Relaxed structures: Cu(111) on MgCO3(10−14) (calcite structure)

The metal film is strained to fit the substrate, and the learned potential PET-MAD placed it. DFT then relaxed the substrate's upper half and the film's two nearest planes, with the rest of the film rigid.

The interface (8 C, 24 Cu, 8 Mg and 24 O atoms), relaxed in r2SCAN+rVV10:
64
Lattice="-2.4803 3.9045 0 -6.1464 -3.9045 0 0 0 29.0332" pbc="T T F"
O -5.081 0.361 5.5
O -1.242 1.107 5.5
O -3.32 -0.862 6.12
O -7.746 -0.684 6.12
C -7.056 -1.788 6.169
C -4.025 0.232 6.169
Mg -1.225 -0.736 6.333
Mg -6.741 1.158 6.333
O -6.007 -1.824 6.952
O -3.612 1.197 6.953
O -1.302 -0.053 8.246
O -6.155 0.797 8.247
Mg -6.103 -1.153 8.938
Mg -3.045 0.823 8.938
O -4.01 -1.031 8.958
C -0.252 -0.156 8.981
C -5.802 1.791 8.982
O -2.045 2.665 8.958
O -6.044 -3.079 9.723
O -4.763 1.694 9.723
O -6.181 -0.433 10.924
O -2.426 0.447 10.924
O -4.461 -1.618 11.696
Mg -2.373 -1.501 11.692
C -5.149 -0.532 11.68
Mg -7.921 0.444 11.692
C -2.078 1.424 11.679
O -2.769 2.508 11.696
O -4.8 0.454 12.426
O -1.037 1.321 12.426
O -2.473 -0.815 13.683
O -7.346 0.064 13.687
Mg -7.246 -1.866 14.377
C -1.419 -0.856 14.436
Mg -4.179 0.094 14.38
C -6.934 1.038 14.437
O -5.149 -1.776 14.495
O -3.207 1.958 14.496
O -1.081 0.169 15.106
O -5.861 0.914 15.105
Cu -5.651 0.534 17.38
Cu -1.307 0.484 17.361
Cu -5.448 -2.049 17.468
Cu -7.677 -0.808 17.477
Cu -3.389 -0.766 17.476
Cu -3.561 1.774 17.457
Cu -5.986 -3.471 19.441
Cu -3.929 -2.18 19.445
Cu -1.869 -0.875 19.434
Cu -2.08 1.703 19.445
Cu -6.197 -0.85 19.461
Cu -4.162 0.437 19.454
Cu -6.745 -2.266 21.466
Cu -4.696 -0.965 21.466
Cu -6.96 0.337 21.466
Cu -2.647 0.337 21.466
Cu -4.912 1.638 21.466
Cu -2.863 2.94 21.466
Cu -5.307 -2.266 23.522
Cu -7.571 -0.965 23.522
Cu -3.258 -0.965 23.522
Cu -5.523 0.337 23.522
Cu -1.209 0.337 23.522
Cu -3.474 1.638 23.522

The substrate's slab alone (8 C, 8 Mg and 24 O atoms), relaxed in r2SCAN+rVV10:
40
Lattice="-2.4803 3.9045 0 -6.1464 -3.9045 0 0 0 29.0332" pbc="T T F"
O -5.081 0.361 5.5
O -1.242 1.107 5.5
O -3.32 -0.862 6.12
O -7.746 -0.684 6.12
C -7.056 -1.788 6.169
C -4.025 0.232 6.169
Mg -1.225 -0.736 6.333
Mg -6.741 1.158 6.334
O -6.007 -1.824 6.952
O -3.612 1.197 6.953
O -1.302 -0.053 8.246
O -6.155 0.797 8.247
Mg -6.103 -1.153 8.938
Mg -3.045 0.823 8.938
O -4.01 -1.031 8.958
C -0.252 -0.156 8.981
C -5.802 1.791 8.982
O -2.045 2.665 8.958
O -6.044 -3.079 9.723
O -4.763 1.694 9.723
O -6.184 -0.439 10.908
O -2.433 0.446 10.908
O -4.46 -1.613 11.691
Mg -2.368 -1.484 11.707
C -5.151 -0.531 11.659
Mg -7.903 0.439 11.707
C -2.077 1.42 11.659
O -2.763 2.505 11.691
O -4.805 0.464 12.395
O -1.029 1.31 12.394
O -2.469 -0.818 13.69
O -7.343 0.065 13.689
Mg -7.252 -1.909 14.307
Mg -4.217 0.103 14.307
O -5.158 -1.782 14.522
C -1.421 -0.855 14.473
C -6.932 1.029 14.473
O -3.212 1.945 14.522
O -1.089 0.154 15.144
O -5.877 0.901 15.144

The strained film alone (24 Cu atoms), relaxed in r2SCAN+rVV10:
24
Lattice="-2.4803 3.9045 0 -6.1464 -3.9045 0 0 0 29.0332" pbc="T T F"
Cu -5.961 -2.498 17.413
Cu -3.912 -1.196 17.413
Cu -6.177 0.105 17.413
Cu -1.863 0.105 17.413
Cu -4.128 1.407 17.413
Cu -2.079 2.708 17.413
Cu -4.474 -2.576 19.429
Cu -6.739 -1.274 19.429
Cu -2.425 -1.274 19.429
Cu -4.69 0.027 19.429
Cu -0.377 0.027 19.429
Cu -2.641 1.329 19.429
Cu -5.253 -1.347 21.459
Cu -7.518 -0.045 21.459
Cu -3.204 -0.045 21.459
Cu -5.469 1.256 21.459
Cu -1.156 1.256 21.459
Cu -3.42 2.558 21.459
Cu -5.864 -2.648 23.515
Cu -3.815 -1.347 23.515
Cu -6.08 -0.045 23.515
Cu -1.767 -0.045 23.515
Cu -4.031 1.256 23.515
Cu -1.982 2.558 23.515
